Relaxed structures from a DFT study of Co on Zn's site at the intrinsic stacking fault on (111) in ZnTe (F-43m)

They can include metastable forms and reference structures, such as a clean host or a free molecule. Learned potentials proposed many of the starting structures, and made any amorphous part.

A guest at one site (CoTe96Zn95, net moment 3 μB), relaxed in r2SCAN:
192
Lattice="12.9704 -7.4884 0 0 14.9769 0 0 0 28.2747" pbc="T T T"
Te 6.485 -3.744 2.628
Te 10.809 -3.744 2.628
Te 0.003 0.002 2.621
Te 4.321 0.002 2.621
Te 8.647 0.001 2.628
Te 2.162 3.741 2.621
Te 6.486 3.744 2.628
Te 10.81 3.744 2.628
Te 0 7.488 2.628
Te 4.324 7.488 2.628
Te 8.648 7.489 2.628
Te 2.162 11.233 2.628
Zn 8.647 -4.992 3.511
Zn 2.162 -1.247 3.51
Zn 6.483 -1.247 3.507
Zn 10.808 -1.248 3.511
Zn 0.001 2.496 3.509
Zn 4.324 2.496 3.509
Zn 8.648 2.497 3.511
Zn 2.162 6.238 3.507
Zn 6.486 6.241 3.511
Zn 10.812 6.242 3.507
Zn 0.001 9.984 3.511
Zn 4.324 9.984 3.511
Te 8.647 -4.992 6.159
Te 2.162 -1.248 6.157
Te 6.484 -1.247 6.156
Te 10.809 -1.248 6.159
Te 0.001 2.496 6.157
Te 4.323 2.496 6.157
Te 8.648 2.496 6.159
Te 2.162 6.239 6.156
Te 6.486 6.241 6.159
Te 10.81 6.241 6.156
Te 0 9.984 6.159
Te 4.324 9.984 6.159
Zn 10.809 -6.24 7.041
Zn 4.324 -2.496 7.041
Zn 8.646 -2.495 7.04
Zn 2.162 1.248 7.041
Zn 6.485 1.248 7.041
Zn 10.809 1.248 7.042
Zn 0 4.992 7.041
Zn 4.324 4.992 7.041
Zn 8.649 4.993 7.04
Zn 2.162 8.735 7.041
Zn 6.486 8.737 7.042
Zn 0.001 12.481 7.041
Te 10.809 -6.241 9.688
Te 4.324 -2.496 9.688
Te 8.647 -2.496 9.688
Te 2.162 1.248 9.689
Te 6.485 1.248 9.688
Te 10.809 1.248 9.69
Te 0 4.992 9.688
Te 4.324 4.992 9.688
Te 8.648 4.992 9.688
Te 2.162 8.736 9.688
Te 6.486 8.736 9.69
Te 0 12.481 9.688
Zn 6.486 -3.744 10.578
Zn 10.809 -3.744 10.576
Zn 0 0 10.577
Zn 4.324 0 10.577
Zn 8.647 0 10.577
Zn 2.162 3.744 10.577
Zn 6.486 3.744 10.576
Zn 10.809 3.744 10.577
Zn 0.001 7.488 10.577
Zn 4.324 7.488 10.578
Zn 8.648 7.488 10.577
Zn 2.162 11.232 10.576
Te 6.486 -3.744 13.234
Te 10.809 -3.745 13.233
Te 0 0 13.234
Te 4.324 0 13.234
Te 8.647 -0.001 13.234
Te 2.162 3.744 13.234
Te 6.485 3.744 13.233
Te 10.809 3.744 13.234
Te 0.001 7.488 13.234
Te 4.323 7.488 13.234
Te 8.647 7.488 13.234
Te 2.162 11.233 13.234
Zn 10.809 -6.24 14.127
Zn 4.323 -2.497 14.127
Zn 8.648 -2.497 14.128
Zn 2.162 1.248 14.127
Zn 6.485 1.248 14.127
Zn 10.809 1.248 14.126
Zn 0 4.992 14.127
Zn 4.324 4.992 14.127
Zn 8.646 4.992 14.128
Zn 2.162 8.737 14.128
Zn 6.485 8.736 14.126
Zn 0 12.48 14.127
Te 10.809 -6.241 16.782
Te 4.324 -2.496 16.783
Te 8.65 -2.498 16.784
Te 2.162 1.248 16.782
Te 6.486 1.247 16.783
Te 10.809 1.248 16.781
Te 0.001 4.992 16.782
Te 4.324 4.992 16.782
Te 8.645 4.991 16.784
Te 2.162 8.739 16.784
Te 6.486 8.736 16.781
Te 0 12.481 16.782
Zn 6.487 -3.745 17.669
Zn 10.812 -3.746 17.673
Zn 0.001 0 17.67
Zn 4.324 0 17.67
Zn 8.648 -0.001 17.669
Zn 2.162 3.744 17.67
Zn 6.483 3.743 17.673
Zn 10.809 3.744 17.669
Zn 0.001 7.489 17.669
Zn 4.324 7.489 17.669
Zn 8.647 7.488 17.669
Zn 2.162 11.236 17.673
Te 6.487 -3.745 20.315
Te 10.814 -3.747 20.32
Te 0.001 0 20.316
Te 4.324 0 20.316
Te 8.648 -0.001 20.315
Te 2.162 3.744 20.316
Te 6.481 3.741 20.32
Te 10.808 3.744 20.315
Te 0.001 7.49 20.315
Te 4.324 7.49 20.315
Te 8.646 7.487 20.315
Te 2.162 11.238 20.32
Zn 8.649 -4.993 21.197
Zn 2.162 -1.243 21.208
Zn 6.486 -1.248 21.197
Zn 10.811 -1.249 21.197
Zn 0.005 2.493 21.208
Zn 4.319 2.493 21.208
Zn 8.646 2.495 21.197
Zn 2.162 6.24 21.197
Zn 6.484 6.24 21.197
Zn 10.809 6.24 21.197
Zn 0 9.986 21.198
Zn 4.324 9.986 21.198
Te 8.653 -4.995 23.845
Te 10.814 -1.252 23.845
Te 6.486 -1.248 23.844
Te 8.642 2.494 23.845
Te 2.162 6.241 23.844
Te 6.481 6.237 23.845
Te 10.809 6.24 23.844
Te 0.001 9.99 23.845
Te 4.323 9.99 23.845
Te 2.162 -1.207 23.859
Te 0.037 2.475 23.859
Te 4.289 2.476 23.859
Zn 10.82 -6.239 24.725
Zn 4.317 -2.488 24.725
Zn 8.648 -2.497 24.726
Co 2.163 1.248 24.725
Zn 6.475 1.249 24.725
Zn 10.809 1.248 24.726
Zn 0.005 4.982 24.725
Zn 4.32 4.983 24.725
Zn 8.647 4.992 24.726
Zn 2.162 8.737 24.726
Zn 6.486 8.736 24.726
Zn 0.007 12.489 24.725
Te 2.162 1.248 27.328
Te 10.811 -6.24 27.372
Te 4.323 -2.495 27.373
Te 8.647 -2.496 27.373
Te 6.484 1.248 27.373
Te 10.809 1.248 27.373
Te 0.001 4.991 27.372
Te 4.323 4.991 27.373
Te 8.647 4.992 27.373
Te 2.162 8.736 27.373
Te 6.486 8.737 27.373
Te 0.001 12.482 27.373
Zn 0.008 0.004 28.247
Zn 4.316 0.005 28.247
Zn 2.162 3.736 28.247
Zn 6.485 -3.743 28.255
Zn 10.809 -3.744 28.255
Zn 8.646 0 28.255
Zn 6.485 3.744 28.255
Zn 10.81 3.745 28.255
Zn 0.001 7.488 28.255
Zn 4.324 7.488 28.255
Zn 8.648 7.489 28.255
Zn 2.162 11.233 28.255

A guest at one site (CoTe96Zn95, net moment 3 μB), relaxed in r2SCAN:
192
Lattice="12.9704 -7.4884 0 0 14.9769 0 0 0 28.2747" pbc="T T T"
Te 6.485 -3.744 2.63
Te 10.808 -3.744 2.629
Te 0 0 2.629
Te 4.324 0 2.629
Te 8.647 0 2.63
Te 2.162 3.744 2.629
Te 6.486 3.745 2.629
Te 10.808 3.744 2.63
Te 0 7.489 2.63
Te 4.323 7.489 2.63
Te 8.647 7.488 2.63
Te 2.162 11.232 2.629
Zn 8.647 -4.992 3.514
Zn 2.162 -1.249 3.512
Zn 6.485 -1.248 3.513
Zn 10.809 -1.248 3.514
Zn -0.001 2.497 3.512
Zn 4.324 2.497 3.512
Zn 8.647 2.496 3.514
Zn 2.162 6.24 3.513
Zn 6.485 6.24 3.514
Zn 10.809 6.241 3.513
Zn 0 9.985 3.514
Zn 4.324 9.985 3.514
Te 8.648 -4.993 6.162
Te 2.162 -1.249 6.159
Te 6.485 -1.248 6.161
Te 10.81 -1.248 6.162
Te 0 2.496 6.159
Te 4.324 2.496 6.159
Te 8.646 2.495 6.162
Te 2.162 6.24 6.161
Te 6.484 6.24 6.162
Te 10.809 6.24 6.161
Te 0 9.986 6.162
Te 4.324 9.986 6.162
Zn 10.81 -6.241 7.045
Zn 4.323 -2.495 7.046
Zn 8.647 -2.496 7.043
Zn 2.162 1.248 7.04
Zn 6.484 1.248 7.046
Zn 10.809 1.248 7.044
Zn 0.001 4.991 7.045
Zn 4.322 4.991 7.045
Zn 8.647 4.992 7.043
Zn 2.162 8.737 7.043
Zn 6.485 8.737 7.044
Zn 0 12.482 7.045
Te 10.811 -6.241 9.693
Te 4.323 -2.493 9.694
Te 8.647 -2.496 9.69
Te 2.162 1.248 9.685
Te 6.482 1.247 9.694
Te 10.809 1.248 9.692
Te 0.002 4.99 9.693
Te 4.321 4.99 9.693
Te 8.647 4.992 9.69
Te 2.162 8.737 9.69
Te 6.485 8.737 9.692
Te 0.001 12.484 9.693
Zn 6.485 -3.743 10.578
Zn 10.809 -3.744 10.578
Zn 0.004 0.003 10.587
Zn 4.319 0.003 10.587
Zn 8.646 0 10.578
Zn 2.162 3.739 10.587
Zn 6.486 3.745 10.578
Zn 10.81 3.745 10.578
Zn 0 7.487 10.578
Zn 4.323 7.487 10.578
Zn 8.648 7.489 10.578
Zn 2.162 11.233 10.578
Te 6.48 -3.741 13.235
Te 10.808 -3.744 13.234
Te 0.033 0.019 13.246
Te 4.291 0.019 13.246
Te 8.641 0.002 13.235
Te 2.162 3.706 13.246
Te 6.486 3.745 13.234
Te 10.813 3.748 13.235
Te 0.001 7.482 13.235
Te 4.322 7.482 13.235
Te 8.653 7.49 13.235
Te 2.162 11.231 13.234
Zn 10.819 -6.24 14.125
Zn 4.318 -2.488 14.126
Zn 8.645 -2.495 14.127
Co 2.161 1.248 14.112
Zn 6.475 1.248 14.126
Zn 10.809 1.248 14.125
Zn 0.005 4.984 14.125
Zn 4.319 4.984 14.125
Zn 8.648 4.993 14.127
Zn 2.162 8.735 14.127
Zn 6.485 8.736 14.125
Zn 0.005 12.489 14.126
Te 2.162 1.248 16.731
Te 10.81 -6.241 16.78
Te 4.323 -2.495 16.78
Te 8.647 -2.496 16.781
Te 6.484 1.247 16.78
Te 10.809 1.248 16.78
Te 0.001 4.991 16.78
Te 4.322 4.991 16.78
Te 8.647 4.992 16.781
Te 2.162 8.737 16.781
Te 6.485 8.736 16.78
Te 0 12.482 16.78
Zn 6.485 -3.744 17.667
Zn 10.81 -3.745 17.666
Zn 0.01 0.006 17.66
Zn 4.314 0.006 17.66
Zn 8.646 0 17.667
Zn 2.162 3.733 17.66
Zn 6.484 3.744 17.666
Zn 10.81 3.745 17.667
Zn 0 7.487 17.667
Zn 4.324 7.487 17.667
Zn 8.648 7.489 17.667
Zn 2.162 11.234 17.666
Te 6.485 -3.744 20.312
Te 10.809 -3.744 20.312
Te 0.003 0.002 20.307
Te 4.32 0.002 20.307
Te 8.647 0 20.313
Te 2.162 3.74 20.307
Te 6.485 3.744 20.312
Te 10.809 3.744 20.312
Te 0 7.488 20.313
Te 4.324 7.488 20.312
Te 8.647 7.489 20.312
Te 2.162 11.233 20.312
Zn 8.647 -4.992 21.195
Zn 2.162 -1.248 21.195
Zn 6.483 -1.247 21.191
Zn 10.808 -1.248 21.195
Zn 0.001 2.496 21.195
Zn 4.323 2.496 21.195
Zn 8.647 2.497 21.195
Zn 2.162 6.237 21.191
Zn 6.486 6.24 21.195
Zn 10.811 6.242 21.191
Zn 0.001 9.984 21.195
Zn 4.323 9.984 21.195
Te 8.647 -4.992 23.843
Te 2.162 -1.248 23.842
Te 6.484 -1.247 23.84
Te 10.808 -1.248 23.843
Te 0 2.496 23.842
Te 4.323 2.496 23.842
Te 8.647 2.496 23.843
Te 2.162 6.239 23.84
Te 6.486 6.24 23.843
Te 10.81 6.241 23.84
Te 0 9.984 23.843
Te 4.323 9.984 23.843
Zn 10.809 -6.24 24.725
Zn 4.323 -2.496 24.725
Zn 8.646 -2.495 24.725
Zn 2.162 1.248 24.726
Zn 6.485 1.248 24.725
Zn 10.809 1.248 24.726
Zn 0 4.992 24.725
Zn 4.324 4.992 24.725
Zn 8.648 4.993 24.725
Zn 2.162 8.735 24.725
Zn 6.485 8.737 24.726
Zn 0 12.481 24.725
Te 10.809 -6.24 27.373
Te 4.323 -2.496 27.373
Te 8.646 -2.496 27.373
Te 2.162 1.248 27.373
Te 6.485 1.248 27.373
Te 10.809 1.248 27.374
Te 0 4.992 27.373
Te 4.324 4.992 27.373
Te 8.648 4.993 27.373
Te 2.162 8.736 27.373
Te 6.485 8.737 27.374
Te 0 12.481 27.373
Zn 6.485 -3.744 28.257
Zn 10.808 -3.744 28.256
Zn 0 0 28.256
Zn 4.324 0 28.256
Zn 8.647 0 28.257
Zn 2.162 3.744 28.256
Zn 6.486 3.745 28.256
Zn 10.809 3.744 28.257
Zn 0 7.488 28.257
Zn 4.324 7.488 28.257
Zn 8.647 7.489 28.257
Zn 2.162 11.232 28.256

A guest at one site (CoTe96Zn95, net moment 3 μB), relaxed in r2SCAN:
192
Lattice="12.9704 -7.4884 0 0 14.9769 0 0 0 28.2747" pbc="T T T"
Te 6.488 -3.745 2.632
Te 10.809 -3.744 2.631
Te 0 0 2.631
Te 4.324 0 2.631
Te 8.647 0 2.63
Te 2.162 3.745 2.631
Te 6.483 3.743 2.632
Te 10.809 3.744 2.631
Te 0 7.491 2.632
Te 4.324 7.488 2.63
Te 8.647 7.488 2.631
Te 2.162 11.233 2.631
Zn 8.65 -4.994 3.517
Zn 2.162 -1.248 3.514
Zn 6.486 -1.249 3.513
Zn 10.809 -1.247 3.514
Zn 0 2.496 3.514
Zn 4.322 2.495 3.517
Zn 8.647 2.496 3.513
Zn 2.162 6.241 3.513
Zn 6.485 6.24 3.514
Zn 10.809 6.241 3.514
Zn 0 9.987 3.517
Zn 4.325 9.984 3.513
Te 8.651 -4.995 6.166
Te 2.161 -1.248 6.162
Te 6.486 -1.249 6.161
Te 10.809 -1.247 6.161
Te 0 2.496 6.162
Te 4.319 2.494 6.166
Te 8.646 2.496 6.161
Te 2.162 6.242 6.161
Te 6.484 6.239 6.161
Te 10.809 6.24 6.162
Te 0 9.989 6.166
Te 4.325 9.984 6.161
Zn 4.324 -2.496 7.042
Zn 8.648 -2.497 7.044
Zn 6.484 1.247 7.044
Zn 10.809 1.249 7.044
Zn 0 4.992 7.043
Zn 4.322 4.992 7.044
Zn 8.647 4.992 7.043
Zn 2.162 8.738 7.044
Zn 6.486 8.736 7.044
Zn 10.812 -6.243 7.053
Zn 2.158 1.246 7.053
Zn 0 12.485 7.053
Te 10.843 -6.261 9.704
Te 4.324 -2.497 9.689
Te 8.652 -2.5 9.691
Te 2.128 1.228 9.703
Te 6.48 1.245 9.691
Te 10.81 1.254 9.691
Te 0 4.993 9.689
Te 4.319 4.988 9.691
Te 8.646 4.992 9.689
Te 2.161 8.742 9.691
Te 6.491 8.734 9.691
Te 0 12.52 9.703
Zn 10.814 -3.754 10.576
Zn 6.487 -3.745 10.577
Co 0.001 0 10.569
Zn 4.313 0 10.576
Zn 8.647 0 10.577
Zn 2.156 3.735 10.576
Zn 6.484 3.743 10.577
Zn 10.814 3.753 10.576
Zn 0 7.49 10.577
Zn 4.324 7.488 10.577
Zn 8.658 7.488 10.576
Zn 2.156 11.242 10.576
Te 6.485 -3.744 13.233
Te 10.809 -3.746 13.233
Te 0 0 13.187
Te 4.322 0 13.233
Te 8.647 0 13.233
Te 2.162 3.742 13.233
Te 6.486 3.744 13.233
Te 10.81 3.745 13.233
Te 0 7.488 13.233
Te 4.323 7.488 13.233
Te 8.648 7.489 13.233
Te 2.161 11.233 13.233
Zn 10.817 -6.246 14.119
Zn 4.322 -2.496 14.124
Zn 8.647 -2.497 14.125
Zn 2.153 1.243 14.119
Zn 6.484 1.248 14.125
Zn 10.809 1.248 14.125
Zn 0 4.991 14.124
Zn 4.323 4.991 14.125
Zn 8.648 4.993 14.124
Zn 2.161 8.737 14.125
Zn 6.486 8.736 14.125
Zn 0 12.49 14.119
Te 10.812 -6.242 16.775
Te 4.324 -2.497 16.779
Te 8.648 -2.497 16.78
Te 2.159 1.246 16.775
Te 6.485 1.248 16.78
Te 10.809 1.248 16.78
Te 0.001 4.993 16.779
Te 4.323 4.992 16.78
Te 8.647 4.992 16.779
Te 2.162 8.737 16.78
Te 6.486 8.736 16.78
Te 0 12.484 16.775
Zn 6.486 -3.745 17.667
Zn 10.81 -3.746 17.665
Zn 0 0 17.669
Zn 4.322 0 17.665
Zn 8.647 0 17.667
Zn 2.161 3.742 17.665
Zn 6.485 3.744 17.667
Zn 10.81 3.746 17.665
Zn 0.001 7.489 17.667
Zn 4.324 7.488 17.667
Zn 8.649 7.488 17.665
Zn 2.161 11.234 17.665
Te 6.486 -3.744 20.313
Te 10.809 -3.745 20.311
Te 0.001 0 20.314
Te 4.323 0 20.311
Te 8.647 0 20.313
Te 2.162 3.743 20.311
Te 6.486 3.744 20.313
Te 10.81 3.745 20.311
Te 0.001 7.488 20.313
Te 4.324 7.488 20.313
Te 8.648 7.488 20.311
Te 2.162 11.233 20.311
Zn 8.648 -4.993 21.195
Zn 2.163 -1.248 21.196
Zn 6.485 -1.248 21.195
Zn 10.809 -1.249 21.195
Zn 0.001 2.496 21.196
Zn 4.324 2.496 21.195
Zn 8.648 2.496 21.195
Zn 2.162 6.239 21.195
Zn 6.486 6.241 21.195
Zn 10.809 6.24 21.196
Zn 0.001 9.985 21.195
Zn 4.323 9.985 21.195
Te 8.648 -4.992 23.843
Te 2.163 -1.248 23.844
Te 6.486 -1.248 23.843
Te 10.809 -1.248 23.843
Te 0.001 2.496 23.844
Te 4.324 2.496 23.843
Te 8.648 2.496 23.843
Te 2.162 6.24 23.843
Te 6.486 6.24 23.843
Te 10.809 6.24 23.844
Te 0.001 9.985 23.843
Te 4.324 9.985 23.843
Zn 10.809 -6.24 24.727
Zn 4.324 -2.496 24.727
Zn 8.647 -2.496 24.726
Zn 2.162 1.248 24.727
Zn 6.486 1.248 24.726
Zn 10.809 1.248 24.726
Zn 0.001 4.993 24.728
Zn 4.324 4.992 24.726
Zn 8.647 4.992 24.728
Zn 2.162 8.736 24.726
Zn 6.486 8.737 24.726
Zn 0.001 12.481 24.727
Te 10.809 -6.24 27.375
Te 4.324 -2.496 27.375
Te 8.647 -2.496 27.374
Te 2.162 1.248 27.375
Te 6.486 1.248 27.374
Te 10.809 1.248 27.374
Te 0 4.993 27.376
Te 4.324 4.992 27.374
Te 8.647 4.992 27.376
Te 2.162 8.737 27.374
Te 6.486 8.737 27.374
Te 0 12.481 27.375
Zn 6.487 -3.745 28.259
Zn 10.809 -3.744 28.258
Zn 0.001 0 28.258
Zn 4.324 0 28.258
Zn 8.647 0 28.257
Zn 2.162 3.744 28.258
Zn 6.485 3.744 28.259
Zn 10.809 3.744 28.258
Zn 0.001 7.489 28.259
Zn 4.324 7.488 28.257
Zn 8.647 7.489 28.258
Zn 2.162 11.233 28.258

A guest at one site (CoTe96Zn95, net moment 3 μB), relaxed in r2SCAN:
192
Lattice="12.9704 -7.4884 0 0 14.9769 0 0 0 28.2747" pbc="T T T"
Te 6.485 -3.744 2.628
Te 10.809 -3.744 2.628
Te 0 0 2.629
Te 4.324 0 2.628
Te 8.647 0 2.63
Te 2.162 3.744 2.628
Te 6.486 3.744 2.628
Te 10.809 3.744 2.629
Te 0 7.487 2.628
Te 4.324 7.488 2.63
Te 8.647 7.488 2.628
Te 2.162 11.232 2.628
Zn 8.647 -4.992 3.511
Zn 2.162 -1.248 3.512
Zn 6.485 -1.248 3.513
Zn 10.809 -1.248 3.513
Zn 0 2.496 3.512
Zn 4.324 2.496 3.511
Zn 8.647 2.496 3.513
Zn 2.162 6.24 3.513
Zn 6.486 6.24 3.513
Zn 10.809 6.24 3.512
Zn 0 9.984 3.511
Zn 4.324 9.985 3.513
Te 8.646 -4.992 6.159
Te 2.162 -1.248 6.16
Te 6.485 -1.249 6.161
Te 10.809 -1.248 6.161
Te 0 2.496 6.16
Te 4.324 2.496 6.159
Te 8.647 2.496 6.161
Te 2.162 6.24 6.161
Te 6.485 6.24 6.161
Te 10.809 6.24 6.16
Te 0 9.984 6.159
Te 4.324 9.985 6.161
Zn 10.808 -6.24 7.042
Zn 4.323 -2.496 7.044
Zn 8.647 -2.497 7.044
Zn 2.162 1.248 7.042
Zn 6.485 1.248 7.044
Zn 10.809 1.248 7.044
Zn 0 4.992 7.044
Zn 4.323 4.992 7.044
Zn 8.648 4.992 7.044
Zn 2.162 8.737 7.044
Zn 6.486 8.736 7.044
Zn 0 12.48 7.042
Te 10.808 -6.24 9.689
Te 4.323 -2.496 9.692
Te 8.648 -2.497 9.691
Te 2.162 1.248 9.689
Te 6.485 1.247 9.692
Te 10.809 1.249 9.692
Te 0 4.991 9.692
Te 4.323 4.992 9.692
Te 8.648 4.992 9.692
Te 2.162 8.737 9.692
Te 6.486 8.736 9.691
Te 0 12.48 9.689
Zn 6.485 -3.744 10.578
Zn 10.809 -3.746 10.581
Zn 0 0 10.574
Zn 4.322 0 10.581
Zn 8.647 0 10.579
Zn 2.162 3.742 10.581
Zn 6.485 3.744 10.579
Zn 10.81 3.745 10.581
Zn 0 7.488 10.579
Zn 4.324 7.488 10.579
Zn 8.649 7.489 10.581
Zn 2.161 11.233 10.581
Te 6.485 -3.744 13.235
Te 10.809 -3.748 13.238
Te 0 0 13.229
Te 4.321 0.001 13.239
Te 8.647 0 13.236
Te 2.162 3.741 13.239
Te 6.486 3.744 13.235
Te 10.812 3.746 13.239
Te 0 7.488 13.235
Te 4.324 7.488 13.236
Te 8.651 7.489 13.238
Te 2.16 11.235 13.239
Zn 10.814 -6.244 14.137
Zn 4.324 -2.496 14.128
Zn 8.648 -2.497 14.127
Zn 2.157 1.245 14.137
Zn 6.484 1.248 14.127
Zn 10.809 1.249 14.127
Zn 0 4.992 14.128
Zn 4.323 4.991 14.127
Zn 8.647 4.992 14.128
Zn 2.161 8.737 14.127
Zn 6.487 8.736 14.127
Zn 0 12.486 14.137
Te 10.843 -6.26 16.795
Te 4.324 -2.497 16.782
Te 8.652 -2.5 16.782
Te 2.128 1.228 16.795
Te 6.48 1.246 16.782
Te 10.81 1.254 16.782
Te 0 4.993 16.782
Te 4.32 4.988 16.782
Te 8.647 4.992 16.782
Te 2.161 8.742 16.782
Te 6.491 8.735 16.782
Te 0.001 12.52 16.795
Zn 10.813 -3.754 17.667
Zn 6.487 -3.745 17.668
Co 0 0 17.662
Zn 4.314 0.001 17.667
Zn 8.647 0 17.667
Zn 2.158 3.735 17.667
Zn 6.485 3.744 17.668
Zn 10.815 3.752 17.667
Zn 0 7.49 17.668
Zn 4.324 7.488 17.667
Zn 8.658 7.49 17.667
Zn 2.156 11.241 17.667
Te 6.486 -3.744 20.314
Te 10.81 -3.746 20.313
Te 0 0 20.266
Te 4.323 0 20.313
Te 8.647 0 20.313
Te 2.162 3.743 20.313
Te 6.486 3.744 20.314
Te 10.81 3.745 20.313
Te 0.001 7.488 20.314
Te 4.324 7.488 20.313
Te 8.649 7.489 20.313
Te 2.161 11.234 20.313
Zn 8.648 -4.993 21.195
Zn 2.154 -1.243 21.186
Zn 6.485 -1.248 21.195
Zn 10.809 -1.249 21.195
Zn 0.001 2.486 21.186
Zn 4.324 2.496 21.196
Zn 8.648 2.497 21.195
Zn 2.162 6.239 21.195
Zn 6.487 6.241 21.195
Zn 10.818 6.245 21.187
Zn 0.001 9.985 21.196
Zn 4.323 9.985 21.195
Te 8.647 -4.992 23.843
Te 2.159 -1.246 23.835
Te 6.485 -1.248 23.842
Te 10.809 -1.249 23.842
Te 0.001 2.492 23.835
Te 4.324 2.496 23.843
Te 8.648 2.496 23.842
Te 2.163 6.24 23.842
Te 6.486 6.241 23.842
Te 10.812 6.242 23.836
Te 0 9.984 23.843
Te 4.323 9.985 23.842
Zn 10.81 -6.241 24.724
Zn 4.321 -2.495 24.721
Zn 8.647 -2.496 24.726
Zn 2.162 1.248 24.724
Zn 6.486 1.248 24.726
Zn 10.81 1.247 24.726
Zn 0.001 4.989 24.721
Zn 4.325 4.992 24.726
Zn 8.65 4.994 24.721
Zn 2.162 8.736 24.726
Zn 6.485 8.737 24.726
Zn 0.001 12.481 24.724
Te 10.809 -6.241 27.371
Te 4.322 -2.495 27.37
Te 8.647 -2.496 27.373
Te 2.162 1.248 27.372
Te 6.486 1.248 27.373
Te 10.809 1.247 27.373
Te 0 4.991 27.37
Te 4.324 4.992 27.373
Te 8.649 4.993 27.37
Te 2.162 8.736 27.373
Te 6.485 8.737 27.373
Te 0 12.481 27.372
Zn 6.484 -3.744 28.255
Zn 10.809 -3.745 28.255
Zn 0 0 28.256
Zn 4.324 0 28.255
Zn 8.647 0 28.257
Zn 2.162 3.744 28.255
Zn 6.487 3.745 28.255
Zn 10.809 3.744 28.255
Zn 0.001 7.487 28.255
Zn 4.324 7.488 28.257
Zn 8.648 7.488 28.255
Zn 2.162 11.233 28.255
